Relaxed point defects in NdTaO4 (P2/c)

Each is one defect in a periodic cell, named by the atoms that it adds and removes. Nearby atoms may have rearranged, and its site needn't be the most stable one. Unless it was free, the lattice is the bulk crystal's, which may come from another functional.

One O vacancy (Nd12O47Ta12, charge +2), loosely relaxed in r2SCAN:
71
Lattice="5.8845 -5.6078 -5.3999 5.8845 5.6078 -5.3999 3.9791 0 10.7984" pbc="T T T"
O 10.186 -0.518 -8.698
Nd 11.337 -1.326 -6.789
Ta 8.697 1.727 -6.738
O 9.739 0.401 -5.881
O 7.363 2.436 -5.452
O 7.399 -3.112 -5.448
O 9.81 -2.473 -5.358
O 12.521 -0.437 -4.897
O 7.108 -0.56 -4.738
Nd 5.701 -4.346 -4.152
Ta 8.55 -1.601 -4.224
Nd 5.729 1.328 -4.04
Nd 10.992 1.336 -4.03
Ta 8.361 3.854 -4.045
O 4.313 -0.53 -3.293
O 9.685 -0.519 -3.264
O 7.033 3.136 -2.753
O 8.35 -2.823 -2.716
O 4.218 -3.162 -2.594
O 4.125 2.461 -2.642
O 9.384 2.458 -2.646
O 6.737 -5.027 -2.134
O 6.893 0.47 -2.109
O 12.11 0.512 -2.106
Ta 2.772 1.734 -1.364
Nd 5.333 -1.257 -1.315
Nd 10.707 -1.272 -1.257
Ta 8.055 1.741 -1.349
Ta 7.932 -3.971 -1.204
O 3.981 0.507 -0.581
O 9.243 0.518 -0.574
O 14.476 0.486 -0.64
O 6.631 -3.11 -0.083
O 6.708 2.454 -0.064
O 11.969 2.457 -0.061
O 3.821 -2.473 0.069
O 9.037 -2.504 0.062
O 9.05 3.151 0.054
O 1.278 -0.54 0.581
O 6.537 -0.507 0.598
O 11.796 -0.504 0.636
Nd 5.175 1.265 1.329
Ta 7.709 3.863 1.338
Ta 12.982 -1.77 1.363
Ta 7.754 -1.738 1.361
Nd 10.354 1.348 1.368
O 3.631 -0.483 2.118
O 8.905 -0.494 2.109
O 8.919 5.075 2.089
O 6.406 -2.468 2.636
O 6.305 3.148 2.6
O 11.685 3.118 2.646
O 8.754 -3.127 2.747
O 11.637 -2.491 2.657
O 8.7 2.471 2.755
O 6.205 0.519 3.3
O 11.463 0.516 3.314
Ta 7.409 -3.852 4.034
Nd 4.797 -1.345 4.048
Nd 10.014 -1.32 4.041
Nd 10.033 4.244 4.029
Ta 7.402 1.747 4.06
O 3.406 0.522 4.768
O 8.578 0.514 4.814
O 6.06 2.484 5.344
O 8.449 -2.502 5.462
O 8.424 3.137 5.46
O 5.927 -0.532 5.992
Ta 7.103 -1.765 6.744
Nd 4.489 1.303 6.765
O 5.598 0.486 8.697

One Nd vacancy (Nd11O48Ta12, charge -3), relaxed in r2SCAN:
71
Lattice="5.8845 -5.6078 -5.3999 5.8845 5.6078 -5.3999 3.9791 0 10.7984" pbc="T T T"
O 9.987 -0.522 -8.585
Nd 11.29 -1.24 -6.826
Ta 8.659 1.769 -6.768
O 9.841 0.534 -5.995
O 7.401 -3.03 -5.505
O 7.343 2.441 -5.441
O 9.775 -2.476 -5.343
O 7.138 -0.516 -4.76
O 12.405 -0.524 -4.803
Ta 8.324 -1.808 -4.064
Nd 5.724 1.334 -4.053
Ta 8.38 3.881 -4.054
Nd 10.967 1.315 -4.045
O 4.314 -0.517 -3.348
O 9.54 -0.545 -3.348
O 7.024 3.164 -2.769
O 9.403 -3.211 -2.711
O 4.109 2.446 -2.665
O 4.051 -3.031 -2.603
O 7.174 -2.312 -2.572
O 9.39 2.435 -2.612
O 6.94 -5.161 -2.075
O 12.017 0.546 -2.095
O 6.81 0.561 -2.096
Ta 8.016 -3.88 -1.398
Nd 5.397 -1.355 -1.394
Nd 10.623 -1.327 -1.387
Ta 2.791 1.769 -1.342
Ta 8.033 1.76 -1.35
O 14.377 0.45 -0.636
O 3.994 0.513 -0.616
O 9.18 0.504 -0.581
O 6.716 -3.202 -0.03
O 11.914 2.392 0.002
O 6.721 2.464 -0.039
O 9.055 3.162 0.042
O 3.825 -2.48 0.073
O 9.068 -2.454 0.058
O 1.463 -0.524 0.478
O 6.539 -0.551 0.563
O 11.692 -0.55 0.573
Ta 7.716 -1.784 1.346
Ta 12.935 -1.727 1.345
Nd 5.097 1.309 1.316
Ta 7.715 3.859 1.345
Nd 10.33 1.309 1.374
O 3.737 -0.548 2.119
O 8.891 -0.549 2.127
O 8.91 5.085 2.092
O 6.363 -2.458 2.632
O 11.606 -2.481 2.617
O 11.54 3.13 2.636
O 6.375 3.16 2.647
O 8.716 -3.198 2.72
O 8.711 2.468 2.731
O 6.251 0.504 3.271
O 11.435 0.513 3.306
Ta 7.398 1.761 4.039
Ta 7.414 -3.88 4.086
Nd 10.033 -1.354 4.082
Nd 4.81 -1.326 4.077
Nd 10.026 4.367 4.115
O 3.414 0.547 4.785
O 8.619 0.562 4.787
O 8.253 -2.307 5.258
O 6.041 2.431 5.303
O 8.406 3.167 5.46
O 5.889 -0.546 6.04
Nd 4.461 1.316 6.737
Ta 7.107 -1.809 6.755
O 5.588 0.535 8.686

One Nd vacancy (Nd11O48Ta12, charge -2, atomic moments summing to 0.9 μB), relaxed in r2SCAN:
71
Lattice="5.8845 -5.6078 -5.3999 5.8845 5.6078 -5.3999 3.9791 0 10.7984" pbc="T T T"
O 9.987 -0.52 -8.577
Nd 11.295 -1.247 -6.821
Ta 8.658 1.76 -6.756
O 9.843 0.526 -5.991
O 7.413 -3.032 -5.506
O 7.341 2.444 -5.442
O 9.755 -2.475 -5.349
O 7.142 -0.514 -4.767
O 12.405 -0.523 -4.803
Ta 8.321 -1.8 -4.058
Nd 5.725 1.333 -4.054
Ta 8.38 3.877 -4.055
Nd 10.972 1.318 -4.046
O 4.309 -0.513 -3.34
O 9.546 -0.545 -3.348
O 7.024 3.166 -2.771
O 9.398 -3.2 -2.706
O 4.112 2.445 -2.664
O 4.042 -3.033 -2.603
O 7.159 -2.322 -2.582
O 9.387 2.435 -2.616
O 6.945 -5.161 -2.074
O 12.026 0.545 -2.089
O 6.814 0.555 -2.098
Ta 8.019 -3.866 -1.393
Nd 5.397 -1.348 -1.379
Nd 10.628 -1.332 -1.381
Ta 2.794 1.758 -1.355
Ta 8.031 1.76 -1.35
O 14.37 0.446 -0.637
O 3.993 0.513 -0.614
O 9.183 0.502 -0.588
O 6.713 -3.193 -0.034
O 11.918 2.406 -0.003
O 6.714 2.467 -0.041
O 9.053 3.158 0.041
O 3.824 -2.487 0.074
O 9.064 -2.458 0.053
O 1.461 -0.522 0.472
O 6.537 -0.546 0.57
O 11.698 -0.546 0.575
Ta 7.715 -1.78 1.345
Ta 12.934 -1.73 1.345
Nd 5.101 1.308 1.327
Ta 7.715 3.856 1.345
Nd 10.326 1.308 1.364
O 3.732 -0.546 2.116
O 8.894 -0.545 2.12
O 8.91 5.086 2.092
O 6.367 -2.46 2.636
O 11.607 -2.488 2.616
O 11.558 3.132 2.639
O 6.377 3.157 2.648
O 8.72 -3.189 2.724
O 8.716 2.47 2.733
O 6.247 0.502 3.278
O 11.436 0.514 3.303
Ta 7.399 1.76 4.04
Ta 7.413 -3.865 4.082
Nd 4.804 -1.33 4.072
Nd 10.035 -1.345 4.068
Nd 10.021 4.357 4.11
O 3.404 0.545 4.779
O 8.616 0.556 4.788
O 8.272 -2.321 5.272
O 6.043 2.433 5.307
O 8.405 3.167 5.462
O 5.886 -0.546 6.04
Nd 4.456 1.317 6.735
Ta 7.109 -1.802 6.752
O 5.584 0.527 8.682

One Ta vacancy (Nd12O48Ta11, charge -5), relaxed in r2SCAN:
71
Lattice="5.8845 -5.6078 -5.3999 5.8845 5.6078 -5.3999 3.9791 0 10.7984" pbc="T T T"
O 10.224 -0.564 -8.728
Ta 8.458 1.47 -6.526
O 10.007 0.522 -6.003
O 7.19 -3.195 -5.647
O 9.793 -2.63 -5.563
O 7.244 2.707 -5.496
O 7.421 0.235 -5.344
O 12.344 -0.603 -4.753
Nd 5.745 1.357 -4.092
Ta 8.351 3.926 -4.05
Nd 5.816 -4.198 -3.957
Nd 10.955 1.355 -4.008
O 4.357 -0.602 -3.349
O 9.28 0.234 -2.756
O 4.063 2.409 -2.791
O 7.048 3.072 -2.832
O 4.015 -3.195 -2.634
O 9.456 2.707 -2.605
O 9.511 -3.195 -2.453
O 6.907 -2.629 -2.538
O 6.96 -5.205 -2.093
O 6.694 0.524 -2.099
O 12.117 0.55 -2.101
Ta 8.243 1.471 -1.575
Nd 10.491 -1.274 -1.462
Ta 8.025 -3.798 -1.372
Nd 5.452 4.194 -1.353
Nd 5.363 -1.414 -1.348
Ta 2.791 1.81 -1.33
O 3.855 0.402 -0.607
O 14.487 0.542 -0.554
O 9.035 0.375 -0.276
O 6.801 2.411 -0.067
O 11.981 2.407 0.001
O 9.143 3.079 0.03
O 6.753 -3.198 0.09
O 3.768 -2.538 0.131
O 9.066 -2.43 0.089
O 11.754 -0.577 0.446
O 6.478 -0.563 0.626
O 1.27 -0.422 0.625
Ta 12.955 -1.727 1.306
Nd 10.339 1.31 1.349
Nd 4.998 1.41 1.257
Ta 7.718 3.746 1.281
Ta 7.725 -1.726 1.391
O 3.663 -0.423 2.073
O 8.899 5.018 2.054
O 8.926 -0.576 2.25
O 11.614 -2.43 2.608
O 8.724 -3.221 2.721
O 6.412 -2.4 2.725
O 8.7 2.409 2.697
O 11.536 3.078 2.666
O 6.38 3.178 2.67
O 11.644 0.375 2.973
O 6.193 0.542 3.251
Ta 7.358 1.76 4.029
Nd 10.058 4.368 4.025
Ta 7.438 -3.847 4.068
Nd 4.739 -1.241 4.071
Nd 10.19 -1.275 4.158
O 8.564 0.551 4.799
O 3.318 0.486 4.869
O 8.415 -2.429 5.427
O 6.074 2.383 5.379
O 8.383 3.209 5.371
O 5.897 -0.59 6.042
Nd 4.454 1.289 6.749
Ta 7.077 -1.862 6.817
O 5.592 0.487 8.628

One Ta vacancy (Nd12O48Ta11, charge -4, atomic moments summing to 0.9 μB), loosely relaxed in r2SCAN:
71
Lattice="5.8845 -5.6078 -5.3999 5.8845 5.6078 -5.3999 3.9791 0 10.7984" pbc="T T T"
O 10.226 -0.564 -8.733
Ta 8.46 1.469 -6.523
O 10.002 0.509 -5.997
O 7.232 -3.176 -5.63
O 9.781 -2.631 -5.537
O 7.241 2.7 -5.492
O 7.421 0.231 -5.344
O 12.353 -0.597 -4.758
Nd 5.748 1.355 -4.09
Ta 8.351 3.917 -4.05
Nd 5.795 -4.229 -3.985
Nd 10.952 1.351 -4.01
O 4.351 -0.597 -3.346
O 9.28 0.23 -2.755
O 4.08 2.421 -2.767
O 7.052 3.073 -2.824
O 4.039 -3.195 -2.623
O 6.918 -2.633 -2.563
O 9.46 2.699 -2.609
O 9.459 -3.173 -2.471
O 6.917 -5.184 -2.077
O 6.7 0.511 -2.104
O 12.119 0.547 -2.104
Ta 8.242 1.472 -1.574
Nd 10.497 -1.256 -1.452
Ta 2.797 1.793 -1.356
Nd 5.46 4.209 -1.358
Ta 8.018 -3.819 -1.339
Nd 5.35 -1.39 -1.34
O 3.892 0.419 -0.622
O 14.495 0.537 -0.569
O 9.039 0.378 -0.275
O 6.782 2.408 -0.077
O 11.983 2.416 -0.007
O 9.119 3.078 0.021
O 6.733 -3.185 0.063
O 3.765 -2.538 0.124
O 9.059 -2.442 0.086
O 11.756 -0.566 0.45
O 6.477 -0.562 0.631
O 1.279 -0.423 0.62
Ta 12.949 -1.722 1.305
Nd 10.34 1.318 1.349
Nd 5.017 1.383 1.276
Ta 7.715 3.746 1.285
Ta 7.731 -1.721 1.393
O 8.903 5.018 2.044
O 3.653 -0.423 2.08
O 8.924 -0.565 2.248
O 11.62 -2.441 2.612
O 8.73 -3.214 2.719
O 6.419 -2.406 2.719
O 8.699 2.418 2.704
O 11.564 3.077 2.674
O 6.364 3.165 2.662
O 11.643 0.379 2.973
O 6.183 0.54 3.264
Ta 7.357 1.762 4.034
Nd 10.047 4.347 4.029
Ta 7.439 -3.847 4.061
Nd 4.752 -1.263 4.066
Nd 10.184 -1.258 4.151
O 3.331 0.493 4.847
O 8.56 0.548 4.8
O 8.431 -2.442 5.434
O 6.066 2.391 5.379
O 8.376 3.205 5.375
O 5.895 -0.59 6.05
Ta 7.082 -1.86 6.811
Nd 4.457 1.293 6.751
O 5.583 0.492 8.649

One interstitial Nd atom (Nd13O48Ta12, charge +3), loosely relaxed in r2SCAN:
73
Lattice="5.8845 -5.6078 -5.3999 5.8845 5.6078 -5.3999 3.9791 0 10.7984" pbc="T T T"
O 10.22 -0.482 -8.681
Nd 11.304 -1.342 -6.773
Ta 8.64 1.771 -6.779
O 9.842 0.527 -6.026
O 7.36 -3.119 -5.469
O 7.318 2.484 -5.472
O 9.719 -2.458 -5.362
O 7.221 -0.475 -4.848
O 12.401 -0.792 -4.711
Nd 5.74 -4.269 -4.055
Ta 8.371 -1.724 -4.102
Nd 5.736 1.321 -4.059
Nd 10.637 1.386 -4.06
Ta 8.277 3.899 -4.042
O 4.255 -0.474 -3.272
O 9.532 -0.488 -3.279
O 7.021 -2.451 -2.819
O 7.002 3.126 -2.756
O 9.419 -3.085 -2.692
O 4.116 -3.118 -2.647
O 4.157 2.486 -2.644
O 9.337 2.473 -2.608
O 6.913 -5.114 -2.163
O 6.86 0.445 -2.17
O 12.189 0.592 -2.17
Ta 8.025 -3.774 -1.53
Nd 5.367 -1.324 -1.383
Nd 10.721 -1.332 -1.382
Ta 8.049 1.622 -1.368
Ta 2.833 1.77 -1.339
O 9.219 0.387 -0.592
O 3.971 0.503 -0.589
O 14.424 0.488 -0.542
O 6.636 -3.227 -0.177
O 6.723 2.3 -0.047
O 11.922 2.519 -0.028
O 9.097 2.963 0.022
O 8.977 -2.467 0.099
O 3.761 -2.443 0.081
O 6.528 -0.468 0.502
O 11.848 -0.515 0.532
O 1.254 -0.482 0.567
Nd 7.723 -4.668 1.344
Ta 13.062 -1.71 1.325
Ta 7.725 -1.57 1.339
Nd 10.419 1.251 1.321
Ta 7.731 3.434 1.34
Nd 5.035 1.256 1.36
O 8.946 4.821 1.986
O 3.607 -0.515 2.15
O 8.923 -0.47 2.178
O 6.477 -2.478 2.575
O 11.693 -2.444 2.599
O 11.621 3.15 2.644
O 8.74 2.309 2.732
O 6.36 2.961 2.655
O 8.823 -3.238 2.865
O 6.239 0.386 3.27
O 11.482 0.502 3.27
Ta 7.405 1.624 4.045
Nd 4.74 -1.332 4.059
Nd 10.084 -1.329 4.061
Nd 10.038 4.267 4.055
Ta 7.437 -3.778 4.216
O 8.595 0.447 4.847
O 3.271 0.599 4.853
O 6.115 2.47 5.286
O 8.451 3.126 5.437
O 8.434 -2.454 5.502
O 5.924 -0.49 5.958
Nd 4.81 1.383 6.74
Ta 7.083 -1.724 6.784
O 5.61 0.527 8.707

One interstitial Nd atom (Nd13O48Ta12, charge +2, atomic moments summing to 0.8 μB), loosely relaxed in r2SCAN:
73
Lattice="5.8845 -5.6078 -5.3999 5.8845 5.6078 -5.3999 3.9791 0 10.7984" pbc="T T T"
O 10.216 -0.501 -8.689
Nd 11.305 -1.351 -6.772
Ta 8.639 1.757 -6.778
O 9.826 0.5 -6.038
O 7.364 -3.14 -5.468
O 7.311 2.466 -5.472
O 9.718 -2.466 -5.355
O 7.208 -0.494 -4.84
O 12.416 -0.758 -4.744
Nd 5.738 -4.288 -4.057
Ta 8.36 -1.746 -4.092
Nd 5.737 1.306 -4.059
Nd 10.668 1.35 -4.068
Ta 8.293 3.883 -4.041
O 4.27 -0.496 -3.279
O 9.514 -0.506 -3.273
O 7.004 -2.474 -2.83
O 7.005 3.114 -2.759
O 9.401 -3.091 -2.674
O 4.113 -3.139 -2.649
O 4.165 2.467 -2.645
O 9.349 2.477 -2.603
O 6.897 -5.141 -2.152
O 6.868 0.448 -2.164
O 12.122 0.603 -2.162
Ta 8.002 -3.802 -1.499
Nd 5.375 -1.338 -1.376
Nd 10.705 -1.328 -1.379
Ta 8.045 1.641 -1.364
Ta 2.837 1.757 -1.34
O 9.205 0.399 -0.577
O 3.984 0.501 -0.582
O 14.441 0.464 -0.562
O 6.562 -3.189 -0.209
O 6.718 2.321 -0.053
O 11.938 2.515 -0.045
O 9.095 2.994 0.03
O 8.935 -2.463 0.111
O 3.749 -2.449 0.067
O 11.837 -0.52 0.542
O 6.521 -0.429 0.5
O 1.26 -0.501 0.573
Nd 7.724 -4.562 1.34
Ta 13.047 -1.725 1.323
Ta 7.726 -1.518 1.34
Nd 10.42 1.279 1.315
Ta 7.728 3.505 1.341
Nd 5.034 1.28 1.367
O 8.924 4.852 2.024
O 3.619 -0.52 2.139
O 8.933 -0.431 2.18
O 6.521 -2.463 2.569
O 11.706 -2.449 2.614
O 11.621 3.141 2.635
O 8.737 2.323 2.735
O 6.36 2.992 2.651
O 8.894 -3.195 2.891
O 6.249 0.399 3.257
O 11.47 0.501 3.264
Ta 7.409 1.641 4.044
Nd 4.752 -1.328 4.06
Nd 10.08 -1.34 4.055
Nd 10.037 4.256 4.053
Ta 7.455 -3.804 4.181
O 8.587 0.448 4.844
O 3.333 0.604 4.844
O 6.106 2.476 5.284
O 8.45 3.115 5.44
O 8.451 -2.474 5.51
O 5.944 -0.506 5.953
Ta 7.095 -1.746 6.773
Nd 4.791 1.349 6.75
O 5.629 0.5 8.72

One interstitial Ta atom (Nd12O48Ta13, charge +5), loosely relaxed in r2SCAN:
73
Lattice="5.8845 -5.6078 -5.3999 5.8845 5.6078 -5.3999 3.9791 0 10.7984" pbc="T T T"
O 10.11 -0.435 -8.728
Nd 11.186 -1.224 -6.81
Ta 8.718 1.84 -6.719
O 9.841 0.547 -5.989
O 7.315 -3.089 -5.488
O 7.329 2.547 -5.443
O 9.647 -2.4 -5.344
O 12.33 -0.56 -4.839
O 7.123 -0.458 -4.798
Nd 5.725 -4.226 -4.069
Nd 5.725 1.349 -4.072
Ta 8.321 3.876 -4.081
Ta 8.296 -1.677 -4.032
Nd 10.908 1.25 -4.037
O 4.325 -0.456 -3.344
O 9.444 -0.461 -3.183
O 4.135 -3.084 -2.653
O 7.007 -2.443 -2.747
O 9.381 2.413 -2.688
O 4.121 2.547 -2.698
O 7.002 3.197 -2.701
O 9.348 -3.088 -2.64
O 6.847 -5.108 -2.161
O 12.045 0.49 -2.07
O 6.85 0.581 -2.075
Ta 8.009 1.905 -1.484
Ta 8.046 -3.921 -1.398
Nd 5.371 -1.298 -1.42
Nd 10.653 -1.337 -1.366
Ta 2.732 1.837 -1.423
O 3.937 0.565 -0.71
O 14.467 0.5 -0.582
O 8.988 0.681 -0.224
O 8.812 3.36 -0.209
O 11.966 2.518 -0.102
O 6.714 -3.287 -0.024
O 9.101 -2.579 0.026
O 3.81 -2.424 0.044
O 6.749 2.113 0.268
O 11.764 -0.562 0.548
O 6.596 -0.697 0.626
O 1.342 -0.433 0.584
Ta 7.714 -2.234 1.329
Ta 12.996 -1.734 1.339
Ta 7.717 0.706 1.323
Nd 4.662 1.338 1.281
Ta 7.714 3.969 1.326
Nd 10.769 1.335 1.379
O 8.834 -0.694 2.031
O 3.664 -0.556 2.111
O 8.98 5.047 2.097
O 8.677 2.113 2.382
O 6.327 -2.584 2.632
O 11.618 -2.431 2.61
O 11.664 3.204 2.602
O 8.718 -3.28 2.686
O 6.441 0.677 2.878
O 6.614 3.355 2.861
O 11.494 0.563 3.37
Nd 4.776 -1.335 4.023
Ta 7.383 -3.92 4.055
Nd 10.059 -1.302 4.076
Ta 7.415 1.898 4.136
Nd 10.127 4.383 4.067
O 3.384 0.492 4.729
O 8.58 0.58 4.729
O 6.046 2.406 5.341
O 8.422 -2.441 5.406
O 8.425 3.195 5.357
O 5.984 -0.462 5.842
Ta 7.133 -1.678 6.692
Nd 4.518 1.248 6.698
O 5.591 0.543 8.644

One interstitial Ta atom (Nd12O48Ta13, charge +4, atomic moments summing to 0.8 μB), loosely relaxed in r2SCAN:
73
Lattice="5.8845 -5.6078 -5.3999 5.8845 5.6078 -5.3999 3.9791 0 10.7984" pbc="T T T"
O 10.13 -0.457 -8.719
Nd 11.206 -1.251 -6.804
Ta 8.714 1.818 -6.732
O 9.844 0.533 -5.995
O 7.314 -3.101 -5.484
O 7.333 2.528 -5.457
O 9.649 -2.413 -5.344
O 12.341 -0.523 -4.852
O 7.128 -0.469 -4.8
Nd 5.725 -4.242 -4.07
Nd 5.725 1.347 -4.071
Ta 8.32 3.863 -4.082
Ta 8.303 -1.69 -4.037
Nd 10.902 1.267 -4.04
O 4.321 -0.468 -3.342
O 9.455 -0.469 -3.201
O 7.007 -2.449 -2.75
O 4.135 -3.099 -2.658
O 9.371 2.436 -2.685
O 4.118 2.528 -2.684
O 6.994 3.185 -2.736
O 9.352 -3.094 -2.638
O 6.85 -5.111 -2.159
O 12.048 0.495 -2.079
O 6.823 0.58 -2.069
Ta 8.004 1.878 -1.455
Ta 8.042 -3.915 -1.393
Nd 5.378 -1.304 -1.413
Nd 10.654 -1.329 -1.358
Ta 2.737 1.818 -1.41
O 3.935 0.548 -0.69
O 14.463 0.497 -0.583
O 9.035 0.664 -0.282
O 8.841 3.357 -0.17
O 11.961 2.512 -0.102
O 6.712 -3.273 -0.032
O 9.103 -2.574 0.034
O 3.813 -2.442 0.042
O 6.721 2.195 0.219
O 6.634 -0.681 0.585
O 11.784 -0.552 0.552
O 1.322 -0.454 0.578
Ta 7.716 -2.179 1.331
Ta 12.997 -1.747 1.34
Ta 7.715 0.786 1.317
Nd 4.72 1.331 1.296
Ta 7.713 4.001 1.329
Nd 10.713 1.326 1.364
O 8.795 -0.68 2.069
O 3.649 -0.549 2.104
O 8.972 5.082 2.111
O 8.696 2.186 2.428
O 6.327 -2.575 2.625
O 11.617 -2.444 2.613
O 11.662 3.192 2.601
O 8.719 -3.272 2.692
O 6.586 3.354 2.829
O 6.403 0.661 2.935
O 11.494 0.546 3.35
Nd 4.774 -1.329 4.014
Ta 7.386 -3.915 4.05
Nd 10.051 -1.307 4.068
Ta 7.42 1.873 4.111
Nd 10.111 4.358 4.062
O 3.379 0.495 4.738
O 8.605 0.58 4.727
O 6.056 2.428 5.34
O 8.42 -2.448 5.408
O 8.433 3.185 5.387
O 5.973 -0.47 5.859
Ta 7.125 -1.69 6.695
Nd 4.525 1.264 6.699
O 5.586 0.533 8.652

O in place of one Nd atom (Nd11O49Ta12, charge +1, atomic moments summing to 1.7 μB), loosely relaxed in r2SCAN:
72
Lattice="5.8845 -5.6078 -5.3999 5.8845 5.6078 -5.3999 3.9791 0 10.7984" pbc="T T T"
O 10.711 0.62 -9.815
O 10.306 -0.396 -8.991
Ta 8.701 1.748 -6.765
Nd 11.387 -1.264 -6.734
O 9.932 0.512 -6.065
O 7.423 -3.052 -5.489
O 7.353 2.415 -5.472
O 9.752 -2.463 -5.336
O 7.168 -0.501 -4.763
O 12.434 -0.505 -4.766
Nd 10.964 1.301 -4.058
Ta 8.398 3.868 -4.053
Ta 8.336 -1.793 -4.047
Nd 5.769 1.339 -4.028
O 4.3 -0.457 -3.31
O 9.565 -0.529 -3.344
O 7.043 3.165 -2.764
O 9.411 -3.161 -2.657
O 4.092 2.69 -2.666
O 4.064 -3.021 -2.617
O 7.141 -2.342 -2.591
O 9.407 2.465 -2.596
O 6.906 -5.125 -2.119
O 12.168 0.517 -2.063
O 6.841 0.563 -2.072
Ta 7.986 -3.842 -1.393
Nd 5.414 -1.324 -1.356
Nd 10.612 -1.318 -1.403
Ta 2.801 1.789 -1.345
Ta 8.055 1.774 -1.327
O 9.227 0.519 -0.58
O 4.024 0.564 -0.648
O 14.296 0.382 -0.315
O 11.835 2.493 -0.076
O 6.727 -3.171 -0.005
O 6.708 2.505 -0.044
O 3.841 -2.511 0.085
O 9.092 -2.433 0.07
O 9.047 3.169 0.094
O 1.433 -0.552 0.48
O 6.565 -0.535 0.607
O 11.81 -0.533 0.579
Ta 12.806 -1.939 1.226
Ta 7.772 -1.746 1.339
Nd 5.102 1.327 1.343
Nd 10.354 1.302 1.372
Ta 7.72 3.864 1.398
O 3.71 -0.515 2.101
O 8.935 -0.53 2.136
O 8.878 5.089 2.237
O 11.54 -2.539 2.564
O 11.599 3.113 2.625
O 6.375 -2.449 2.696
O 8.754 2.417 2.734
O 6.403 3.14 2.684
O 8.725 -3.166 2.784
O 11.571 0.449 3.249
O 6.245 0.507 3.312
Ta 7.251 -3.654 4.002
Ta 7.469 1.716 4.027
Nd 4.726 -1.259 4.1
Nd 10.054 -1.342 4.097
Nd 10.13 4.245 4.07
O 3.333 0.545 4.811
O 8.643 0.509 4.807
O 8.285 -2.395 5.328
O 6.065 2.429 5.371
O 8.418 3.115 5.426
O 5.876 -0.515 6.058
Ta 7.134 -1.743 6.767
Nd 4.384 1.259 6.787
O 5.589 0.528 8.72

O in place of one Nd atom (Nd11O49Ta12, charge +3, atomic moments summing to 1.7 μB), loosely relaxed in r2SCAN:
72
Lattice="5.8845 -5.6078 -5.3999 5.8845 5.6078 -5.3999 3.9791 0 10.7984" pbc="T T T"
O 10.843 -0.097 -8.765
Ta 8.637 1.668 -6.687
O 9.923 0.469 -6.057
O 7.527 -3.106 -5.471
O 7.303 2.38 -5.447
O 9.562 -2.445 -5.32
O 7.131 -0.499 -4.814
O 12.418 -0.527 -4.798
Nd 10.984 1.333 -4.06
Ta 8.372 3.841 -4.063
Ta 8.28 -1.678 -3.965
Nd 5.737 1.328 -4.018
O 4.266 -0.47 -3.311
O 9.541 -0.472 -3.311
O 5.811 -4.717 -3.214
O 3.927 -3.103 -2.672
O 4.053 2.665 -2.683
O 7.021 3.168 -2.74
O 9.443 -3.074 -2.604
O 7.075 -2.377 -2.615
O 9.388 2.427 -2.607
O 6.784 -5.093 -2.214
O 6.853 0.512 -2.11
O 12.154 0.525 -2.078
Nd 10.672 -1.264 -1.403
Ta 2.775 1.678 -1.444
Ta 8.095 -3.664 -1.328
Nd 5.365 -1.32 -1.344
Ta 8.049 1.732 -1.339
Nd 5.447 4.197 -1.259
O 14.319 0.452 -0.682
O 4.048 0.585 -0.679
O 9.231 0.486 -0.583
O 11.866 2.53 -0.077
O 6.696 -3.122 -0.037
O 9.05 -2.461 0.008
O 6.663 2.458 -0.047
O 3.807 -2.538 0.061
O 9.026 3.111 0.061
O 1.462 -0.562 0.442
O 6.51 -0.499 0.585
O 11.892 -0.52 0.616
Ta 12.742 -2.028 1.197
Ta 7.693 -1.712 1.338
Nd 10.356 1.31 1.327
Nd 5.078 1.299 1.374
Ta 7.705 3.823 1.359
O 3.68 -0.525 2.084
O 8.915 -0.516 2.08
O 8.908 5.025 2.144
O 11.484 -2.609 2.545
O 6.352 -2.43 2.647
O 8.693 -3.123 2.707
O 8.771 2.399 2.739
O 6.409 3.128 2.675
O 11.752 3.151 2.666
O 11.5 0.445 3.255
O 6.232 0.495 3.288
Ta 7.32 -3.686 4.019
Nd 4.698 -1.31 4.041
Nd 10.017 -1.331 4.018
Ta 7.458 1.694 4.001
Nd 10.054 4.277 4.112
O 3.156 0.484 4.74
O 8.606 0.488 4.812
O 8.342 -2.4 5.308
O 5.999 2.408 5.338
O 8.384 3.123 5.449
O 5.855 -0.481 5.974
Ta 7.102 -1.687 6.651
Nd 4.3 1.221 6.752
O 5.559 0.465 8.645
